Relaxed surfaces of CdSb2O4 (P42/mbc)

Miller indices refer to the conventional cell with roughly a = 8.8 Å, c = 6.2 Å. A slab's termination, or an adsorbate's site, needn't be the most stable one. Unless it was free, the lattice is the bulk crystal's, which may come from another functional.

A (110) slab (8 Cd, 32 O and 16 Sb atoms), relaxed in r2SCAN:
56
Lattice="6.1055 0 0 0 12.7912 0 0 0 28.8645" pbc="T T F"
O 1.526 3.198 7.157
O 4.579 3.198 7.157
Sb 0 2.365 8.074
Sb 3.053 4.03 8.074
O 3.053 2.776 9.601
O 0 3.619 9.601
Sb 3.053 0.005 10.165
Sb 0 6.391 10.165
O 3.053 8.024 10.881
O 0 11.163 10.881
O 1.53 0.822 11.195
O 4.576 0.822 11.195
Cd 1.526 3.198 11.181
Cd 4.579 3.198 11.181
O 1.523 5.574 11.195
O 4.583 5.574 11.195
O 0 7.995 11.283
Cd 1.526 9.593 11.258
Cd 4.579 9.593 11.258
O 3.053 11.191 11.283
Sb 3.053 6.511 12.094
Sb 0 12.676 12.094
O 0 2.855 12.838
O 3.053 3.541 12.838
O 1.526 9.593 13.602
O 4.579 9.593 13.602
Sb 3.053 2.292 14.299
Sb 0 4.103 14.299
Sb 0 8.688 14.566
Sb 3.053 10.499 14.566
O 1.526 3.198 15.262
O 4.579 3.198 15.262
O 3.053 9.25 16.026
O 0 9.936 16.026
Sb 0 0.115 16.77
Sb 3.053 6.28 16.77
O 3.053 1.6 17.581
Cd 1.526 3.198 17.606
Cd 4.579 3.198 17.606
O 0 4.796 17.581
O 1.523 7.217 17.669
O 4.583 7.217 17.669
Cd 1.526 9.593 17.684
Cd 4.579 9.593 17.684
O 1.53 11.97 17.669
O 4.576 11.97 17.669
O 0 1.628 17.983
O 3.053 4.767 17.983
Sb 0 6.4 18.7
Sb 3.053 12.787 18.7
O 0 9.172 19.263
O 3.053 10.015 19.263
Sb 3.053 8.761 20.791
Sb 0 10.426 20.791
O 1.526 9.593 21.707
O 4.579 9.593 21.707

A (100) slab (8 Cd, 32 O and 16 Sb atoms), relaxed in r2SCAN:
56
Lattice="6.1055 0 0 0 9.0448 0 0 0 33.6669" pbc="T T F"
Sb 0 5.921 7.048
O 1.526 7.16 7.007
O 4.58 7.16 7.007
Sb 3.053 7.218 8.24
O 3.053 5.297 8.66
O 0 5.745 9.01
Cd 1.528 4.583 10.057
Cd 4.577 4.583 10.057
O 0 3.183 10.912
O 3.053 3.548 11.328
Sb 3.053 1.626 11.566
O 1.521 6.222 11.738
O 4.585 6.222 11.738
Sb 0 7.542 11.727
Sb 0 3.011 12.836
O 1.52 1.688 12.87
O 4.586 1.688 12.87
Sb 3.053 6.275 13.039
O 3.053 8.205 13.17
O 0 7.72 13.653
Cd 1.522 0.074 14.573
Cd 4.583 0.074 14.573
O 0 1.461 15.503
O 3.053 0.973 15.974
Sb 3.053 2.904 16.135
Sb 0 6.13 16.233
O 1.53 7.439 16.216
O 4.575 7.439 16.216
Sb 0 1.608 17.433
O 1.53 2.916 17.45
O 4.575 2.916 17.45
Sb 3.053 7.427 17.532
O 3.053 5.495 17.693
O 0 5.983 18.164
Cd 1.522 4.596 19.094
Cd 4.583 4.596 19.094
O 0 3.197 20.013
O 3.053 3.683 20.497
Sb 3.053 1.753 20.628
O 1.52 6.211 20.797
O 4.586 6.211 20.797
Sb 0 7.533 20.831
O 1.521 1.699 21.928
O 4.585 1.699 21.928
Sb 0 3.019 21.94
Sb 3.053 6.149 22.101
O 3.053 8.071 22.339
O 0 7.705 22.755
Cd 1.528 0.06 23.61
Cd 4.577 0.06 23.61
O 0 1.222 24.657
O 3.053 0.774 25.007
Sb 3.053 2.696 25.427
Sb 0 1.399 26.619
O 1.526 2.638 26.66
O 4.58 2.638 26.66

A (210) slab (12 Cd, 48 O and 24 Sb atoms), relaxed in r2SCAN with the first 48 atoms held:
84
Lattice="6.1055 0 0 0 20.2247 0 0 0 30.1787" pbc="T T F"
O 1.526 10.32 11.805
O 4.579 10.32 11.805
Sb 0 0.114 11.872
O 3.053 12.717 12.238
Sb 3.053 1.849 12.451
O 0 7.243 12.502
O 3.053 7.903 12.722
O 0 12.497 12.898
Sb 3.053 10.923 12.97
Cd 1.526 14.157 13.084
Cd 4.579 14.157 13.084
Sb 3.053 17.392 13.198
O 0 15.818 13.271
O 3.053 0.187 13.446
O 0 0.847 13.666
Sb 3.053 6.24 13.718
O 3.053 15.598 13.931
Sb 0 7.976 14.296
O 1.526 17.994 14.363
O 4.579 17.994 14.363
O 1.526 6.811 14.899
O 4.579 6.811 14.899
Sb 0 16.813 14.934
Cd 1.526 0 15.107
Cd 4.579 0 15.107
Sb 0 3.411 15.28
O 1.526 13.414 15.315
O 4.579 13.414 15.315
O 1.526 2.23 15.85
O 4.579 2.23 15.85
Sb 0 12.249 15.917
O 3.053 4.627 16.282
Sb 3.053 13.984 16.496
O 0 19.378 16.547
O 3.053 20.038 16.767
O 0 4.407 16.943
Sb 3.053 2.833 17.015
Cd 1.526 6.067 17.129
Cd 4.579 6.067 17.129
Sb 3.053 9.302 17.243
O 0 7.728 17.316
O 3.053 12.322 17.491
O 0 12.982 17.711
Sb 3.053 18.375 17.763
O 3.053 7.508 17.976
Sb 0 20.111 18.341
O 1.526 9.904 18.408
O 4.579 9.904 18.408
Sb 0 19.658 7.012
O 1.525 9.561 7.285
O 4.581 9.561 7.285
O 1.524 18.544 7.564
O 4.582 18.544 7.564
Sb 0 8.462 7.854
O 3.053 0.746 8.137
Sb 3.053 9.999 8.443
O 0 0.521 8.648
Sb 3.053 19.083 8.676
Cd 1.531 2.04 9.045
Cd 4.575 2.04 9.045
Sb 3.053 5.389 9.065
O 0 3.663 9.185
O 3.053 8.277 9.411
O 3.053 3.541 9.679
O 0 9.113 9.727
O 1.526 5.871 10.286
O 4.579 5.871 10.286
Sb 0 4.68 10.829
Cd 1.524 8.089 11.032
Cd 4.582 8.089 11.032
Sb 0 11.453 11.186
O 1.519 1.297 11.275
O 4.586 1.297 11.275
O 1.525 18.96 18.884
O 4.58 18.96 18.884
Sb 0 8.746 18.99
Cd 1.522 12.134 19.131
Cd 4.583 12.134 19.131
O 0 11.546 20.589
O 3.053 12.162 20.688
Sb 3.053 10.662 21.97
Sb 0 12.358 22.391
O 1.527 11.302 23.027
O 4.578 11.302 23.027
